Relaxed crystal structures

Rh5AuC4 (R-3m), relaxed in r2SCAN:
{"group": "R-3m", "cell": {"a": 2.622, "c": 60.945}, "sites": [["Rh", "3a", 0, 0, 0], ["Rh", "6c", 0, 0, 0.2971], ["Rh", "6c", 0, 0, 0.4062], ["Au", "3b", 0, 0, 0.5], ["C", "6c", 0, 0, 0.109], ["C", "6c", 0, 0, 0.4421]]}

Rh5AuC4 (P3), relaxed in r2SCAN:
{"group": "P3", "cell": {"a": 4.807, "c": 50.705}, "sites": [["Au", "3d", 0.6695, 0, 0], ["Rh", "1a", 0, 0, 0.0506], ["Au", "1b", "1/3", "2/3", 0.0491], ["Au", "1c", "2/3", "1/3", 0.0491], ["Rh", "3d", 0.3245, 0, 0.0945], ["Rh", "3d", 0.6651, 0, 0.1361], ["Rh", "1a", 0, 0, 0.1789], ["Rh", "1b", "1/3", "2/3", 0.1785], ["Rh", "1c", "2/3", "1/3", 0.1785], ["Rh", "3d", 0.3335, 0, 0.2212], ["Rh", "3d", 0.6663, 0, 0.2637], ["Rh", "1a", 0, 0, 0.3063], ["Rh", "1b", "1/3", "2/3", 0.3062], ["Rh", "1c", "2/3", "1/3", 0.3062], ["Rh", "3d", 0.3335, 0, 0.3488], ["Rh", "3d", 0.6666, 0, 0.3913], ["Rh", "1a", 0, 0, 0.4338], ["Rh", "1b", "1/3", "2/3", 0.4338], ["Rh", "1c", "2/3", "1/3", 0.4338], ["Rh", "3d", 0.3335, 0, 0.4763], ["Rh", "3d", 0.6667, 0, 0.5189], ["Rh", "1a", 0, 0, 0.5613], ["Rh", "1b", "1/3", "2/3", 0.5613], ["Rh", "1c", "2/3", "1/3", 0.5613], ["Rh", "3d", 0.3334, 0, 0.6027], ["Au", "3d", 0.6666, 0, 0.6498], ["C", "1b", "1/3", "2/3", 0.7209], ["C", "3d", 0.3334, 0.1667, 0.7209], ["C", "1c", "2/3", "1/3", 0.7209], ["C", "3d", 0.1667, 0.3334, 0.7209], ["C", "1b", "1/3", "2/3", 0.7902], ["C", "3d", 0.3333, 0.1667, 0.7902], ["C", "1a", 0, 0, 0.7902], ["C", "3d", 0.5, 0, 0.7902], ["C", "1b", "1/3", "2/3", 0.8595], ["C", "3d", 0.3333, 0.1667, 0.8595], ["C", "1c", "2/3", "1/3", 0.8595], ["C", "3d", 0.1667, 0.3333, 0.8595], ["C", "1b", "1/3", "2/3", 0.9287], ["C", "3d", 0.3333, 0.1666, 0.9287], ["C", "1a", 0, 0, 0.9287], ["C", "3d", 0.5, 0, 0.9288]]}

Rh5AuC4 (P21/c), relaxed in r2SCAN:
{"group": "P2_1/c", "cell": {"a": 48.918, "b": 4.826, "c": 4.298, "beta": 90.72}, "sites": [["Rh", "4e", 0.0137, 0.0861, 0.2519], ["Rh", "4e", 0.0412, 0.5857, 0.2559], ["Rh", "4e", 0.0687, 0.0858, 0.2598], ["Rh", "4e", 0.0961, 0.5852, 0.2637], ["Rh", "4e", 0.1237, 0.085, 0.2676], ["Rh", "4e", 0.1512, 0.5875, 0.2715], ["Rh", "4e", 0.1782, 0.0864, 0.2753], ["Rh", "4e", 0.2059, 0.5858, 0.2793], ["Rh", "4e", 0.233, 0.0911, 0.2831], ["Rh", "4e", 0.2594, 0.586, 0.2869], ["Au", "4e", 0.292, 0.0685, 0.2915], ["Au", "4e", 0.3245, 0.5694, 0.2963], ["C", "4e", 0.3919, 0.1251, 0.9052], ["C", "4e", 0.392, 0.125, 0.2372], ["C", "4e", 0.3921, 0.6248, 0.9049], ["C", "4e", 0.392, 0.625, 0.237], ["C", "4e", 0.464, 0.125, 0.2452], ["C", "4e", 0.464, 0.125, 0.5772], ["C", "4e", 0.464, 0.625, 0.2452], ["C", "4e", 0.464, 0.625, 0.5772]]}

Rh5AuC4 (P21/m), relaxed in r2SCAN:
{"group": "P2_1/m", "cell": {"a": 95.596, "b": 2.574, "c": 4.087, "beta": 89.12}, "sites": [["Rh", "2e", 0.0069, 0.25, 0.2475], ["Rh", "2e", 0.0208, 0.75, 0.7425], ["Rh", "2e", 0.0346, 0.25, 0.2375], ["Rh", "2e", 0.0484, 0.75, 0.7325], ["Rh", "2e", 0.0623, 0.25, 0.2275], ["Rh", "2e", 0.0761, 0.75, 0.7225], ["Rh", "2e", 0.09, 0.25, 0.2175], ["Rh", "2e", 0.1038, 0.75, 0.7125], ["Rh", "2e", 0.1176, 0.25, 0.2075], ["Rh", "2e", 0.1315, 0.75, 0.7025], ["Rh", "2e", 0.1453, 0.25, 0.1975], ["Rh", "2e", 0.1591, 0.75, 0.6925], ["Rh", "2e", 0.173, 0.25, 0.1875], ["Rh", "2e", 0.1868, 0.75, 0.6825], ["Rh", "2e", 0.2007, 0.25, 0.1775], ["Rh", "2e", 0.2145, 0.75, 0.6725], ["Rh", "2e", 0.2282, 0.25, 0.1676], ["Rh", "2e", 0.2421, 0.75, 0.6626], ["Rh", "2e", 0.2558, 0.25, 0.1576], ["Rh", "2e", 0.2693, 0.75, 0.6528], ["Au", "2e", 0.2852, 0.25, 0.147], ["Au", "2e", 0.3019, 0.75, 0.641], ["Au", "2e", 0.3197, 0.25, 0.1345], ["Au", "2e", 0.3355, 0.75, 0.6288], ["C", "2e", 0.3709, 0.25, 0.9491], ["C", "2e", 0.3709, 0.25, 0.2866], ["C", "2e", 0.3709, 0.75, 0.4488], ["C", "2e", 0.3709, 0.75, 0.7868], ["C", "2e", 0.4078, 0.25, 0.3071], ["C", "2e", 0.4078, 0.25, 0.6449], ["C", "2e", 0.4078, 0.75, 0.8071], ["C", "2e", 0.4078, 0.75, 0.1449], ["C", "2e", 0.4447, 0.25, 0.9175], ["C", "2e", 0.4447, 0.25, 0.2552], ["C", "2e", 0.4447, 0.75, 0.4175], ["C", "2e", 0.4447, 0.75, 0.7552], ["C", "2e", 0.4816, 0.25, 0.2774], ["C", "2e", 0.4816, 0.25, 0.6152], ["C", "2e", 0.4816, 0.75, 0.7774], ["C", "2e", 0.4816, 0.75, 0.1152]]}

Rh5AuC4 (C2/m), relaxed in r2SCAN:
{"group": "C2/m", "cell": {"a": 198.146, "b": 2.59, "c": 3.835, "beta": 90.91}, "sites": [["C", "4i", 0.0033, 0, 0.0724], ["C", "4i", 0.0066, 0.5, 0.1434], ["C", "4i", 0.0132, 0.5, 0.2879], ["C", "4i", 0.0164, 0, 0.3588], ["C", "4i", 0.023, 0, 0.5027], ["C", "4i", 0.0263, 0.5, 0.5732], ["C", "4i", 0.0329, 0.5, 0.716], ["C", "4i", 0.0362, 0, 0.7857], ["C", "4i", 0.0428, 0, 0.9265], ["C", "4i", 0.0461, 0.5, -0.0051], ["C", "4i", 0.0527, 0.5, 0.1321], ["C", "4i", 0.056, 0, 0.1984], ["C", "4i", 0.0627, 0, 0.3306], ["C", "4i", 0.066, 0.5, 0.3937], ["C", "4i", 0.0728, 0.5, 0.5269], ["C", "4i", 0.0761, 0, 0.6078], ["Rh", "4i", 0.0813, 0, 0.0987], ["Rh", "4i", 0.0884, 0.5, 0.6188], ["Rh", "4i", 0.0952, 0, 0.1234], ["Rh", "4i", 0.1019, 0.5, 0.626], ["Rh", "4i", 0.1087, 0, 0.133], ["Rh", "4i", 0.1155, 0.5, 0.6394], ["Rh", "4i", 0.1223, 0, 0.1442], ["Rh", "4i", 0.1291, 0.5, 0.6496], ["Rh", "4i", 0.136, 0, 0.1556], ["Rh", "4i", 0.1428, 0.5, 0.6613], ["Rh", "4i", 0.1496, 0, 0.1666], ["Rh", "4i", 0.1564, 0.5, 0.6723], ["Rh", "4i", 0.1633, 0, 0.1781], ["Rh", "4i", 0.1701, 0.5, 0.6836], ["Rh", "4i", 0.1769, 0, 0.1892], ["Rh", "4i", 0.1837, 0.5, 0.6948], ["Rh", "4i", 0.1904, 0, 0.2003], ["Rh", "4i", 0.1973, 0.5, 0.706], ["Rh", "4i", 0.2041, 0, 0.2116], ["Rh", "4i", 0.2107, 0.5, 0.7171], ["Au", "4i", 0.2189, 0, 0.2239], ["Au", "4i", 0.2277, 0.5, 0.7312], ["Au", "4i", 0.2366, 0, 0.2387], ["Au", "4i", 0.2455, 0.5, 0.7462]]}

Rh5AuC4 (P-3m1), relaxed in r2SCAN:
{"group": "P-3m1", "cell": {"a": 3.108, "c": 13.963}, "sites": [["Rh", "1a", 0, 0, 0], ["C", "2d", "2/3", "1/3", 0.0941], ["Rh", "2d", "1/3", "2/3", 0.1651], ["C", "2c", 0, 0, 0.2842], ["Rh", "2d", "2/3", "1/3", 0.3384], ["Au", "1b", 0, 0, 0.5]]}

Rh5AuC4 (P3), relaxed in r2SCAN:
{"group": "P3", "cell": {"a": 4.805, "c": 50.83}, "sites": [["Rh", "1a", 0, 0, 0.052], ["Au", "1b", "1/3", "2/3", 0.0483], ["Au", "1c", "2/3", "1/3", 0.0484], ["Rh", "3d", 0.3287, -0.0002, 0.0949], ["Rh", "3d", 0.6673, 0.0001, 0.1365], ["Rh", "1a", 0, 0, 0.1792], ["Rh", "1b", "1/3", "2/3", 0.1787], ["Rh", "1c", "2/3", "1/3", 0.1787], ["Rh", "3d", 0.3334, 0, 0.2214], ["Rh", "3d", 0.6665, 0, 0.2638], ["Rh", "1a", 0, 0, 0.3063], ["Rh", "1b", "1/3", "2/3", 0.3062], ["Rh", "1c", "2/3", "1/3", 0.3062], ["Rh", "3d", 0.3334, 0, 0.3486], ["Rh", "3d", 0.6666, 0, 0.391], ["Rh", "1a", 0, 0, 0.4335], ["Rh", "1b", "1/3", "2/3", 0.4334], ["Rh", "1c", "2/3", "1/3", 0.4334], ["Rh", "3d", 0.3333, 0, 0.4759], ["Rh", "3d", 0.6666, 0, 0.5184], ["Rh", "1a", 0, 0, 0.5608], ["Rh", "1b", "1/3", "2/3", 0.5608], ["Rh", "1c", "2/3", "1/3", 0.5608], ["Rh", "3d", 0.3334, 0, 0.6021], ["Au", "3d", 0.6666, 0, 0.6486], ["Au", "1a", 0, 0, 0.6999], ["Au", "1b", "1/3", "2/3", 0.7001], ["Au", "1c", "2/3", "1/3", 0.7001], ["C", "1b", "1/3", "2/3", 0.7713], ["C", "3d", 0.3333, 0.1667, 0.7714], ["C", "1c", "2/3", "1/3", 0.7713], ["C", "3d", 0.1667, 0.3333, 0.7714], ["C", "1b", "1/3", "2/3", 0.8405], ["C", "3d", 0.3333, 0.1667, 0.8405], ["C", "1a", 0, 0, 0.8405], ["C", "3d", 0.5, 0, 0.8405], ["C", "1b", "1/3", "2/3", 0.9096], ["C", "3d", 0.3333, 0.1667, 0.9096], ["C", "1c", "2/3", "1/3", 0.9096], ["C", "3d", 0.1667, 0.3333, 0.9096], ["C", "1b", "1/3", "2/3", 0.9788], ["C", "3d", 0.3334, 0.1667, 0.9789], ["C", "1a", 0, 0, 0.9789], ["C", "3d", 0.5, 0, 0.9788]]}

Rh5AuC4 (P-3), relaxed in r2SCAN:
{"group": "P-3", "cell": {"a": 4.805, "c": 38.312}, "sites": [["Rh", "6g", 0.6667, 0, 0.0281], ["Rh", "2c", 0, 0, 0.0844], ["Rh", "2d", "1/3", "2/3", 0.0844], ["Rh", "2d", "2/3", "1/3", 0.0844], ["Rh", "6g", 0.3333, 0, 0.1409], ["Rh", "6g", 0.6667, 0, 0.1969], ["Rh", "2c", 0, 0, 0.2518], ["Rh", "2d", "1/3", "2/3", 0.2518], ["Rh", "2d", "2/3", "1/3", 0.2518], ["Au", "6g", 0.3333, 0, 0.3141], ["C", "2d", "1/3", "2/3", 0.4081], ["C", "6g", 0.3333, 0.1667, 0.4081], ["C", "2c", 0, 0, 0.4081], ["C", "6g", 0.5, 0, 0.4081], ["C", "2d", "1/3", "2/3", 0.5], ["C", "6g", 0.3333, 0.1667, 0.5]]}

Rh5AuC4 (P-1), relaxed in r2SCAN:
{"group": "P-1", "cell": {"a": 4.807, "b": 4.807, "c": 50.737, "alpha": 88.25, "beta": 90.85, "gamma": 120}, "sites": [["Rh", "2i", 0.6666, -0.0071, 0.0212], ["Rh", "2i", -0.0003, 0.6598, 0.0212], ["Rh", "2i", 0.3334, 0.3266, 0.0213], ["Rh", "2i", -0.0001, -0.0204, 0.0637], ["Rh", "2i", 0.333, 0.6457, 0.0637], ["Rh", "2i", 0.666, 0.3127, 0.0637], ["Rh", "2i", 0.3327, -0.0346, 0.1063], ["Rh", "2i", -0.0007, 0.2988, 0.1063], ["Rh", "2i", 0.6662, 0.6323, 0.1062], ["Rh", "2i", 0.6659, -0.0483, 0.1486], ["Rh", "2i", -0.0009, 0.6185, 0.1486], ["Rh", "2i", 0.3326, 0.2851, 0.1491], ["Rh", "2i", -0.0004, -0.0614, 0.1913], ["Rh", "2i", 0.3322, 0.604, 0.1913], ["Rh", "2i", 0.6649, 0.2713, 0.1913], ["Rh", "2i", 0.332, -0.0826, 0.2334], ["Rh", "2i", -0.0083, 0.2577, 0.2334], ["Rh", "2i", 0.6722, 0.5979, 0.2334], ["Rh", "2i", 0.6651, -0.0895, 0.2761], ["Rh", "2i", -0.0016, 0.5771, 0.2761], ["Au", "2i", 0.3317, 0.2433, 0.2776], ["Au", "2i", -0.0049, -0.1084, 0.3249], ["Au", "2i", 0.3315, 0.5644, 0.3249], ["Au", "2i", 0.6679, 0.228, 0.3249], ["C", "2i", 0.0006, 0.0341, 0.3959], ["C", "2i", 0.5006, 0.034, 0.3959], ["C", "2i", 0.0006, 0.5341, 0.396], ["C", "2i", 0.5006, 0.5341, 0.3959], ["C", "2i", 0.6673, 0.3674, 0.3959], ["C", "2i", 0.1672, 0.3674, 0.3959], ["C", "2i", 0.6673, 0.8674, 0.396], ["C", "2i", 0.1673, 0.8674, 0.3959], ["C", "2i", 0.0002, 0.0114, 0.4653], ["C", "2i", 0.5002, 0.0114, 0.4653], ["C", "2i", 0.0002, 0.5114, 0.4653], ["C", "2i", 0.5002, 0.5114, 0.4653], ["C", "2i", 0.3335, 0.678, 0.4653], ["C", "2i", 0.8335, 0.678, 0.4653], ["C", "2i", 0.3335, 0.178, 0.4653], ["C", "2i", 0.8335, 0.178, 0.4653]]}
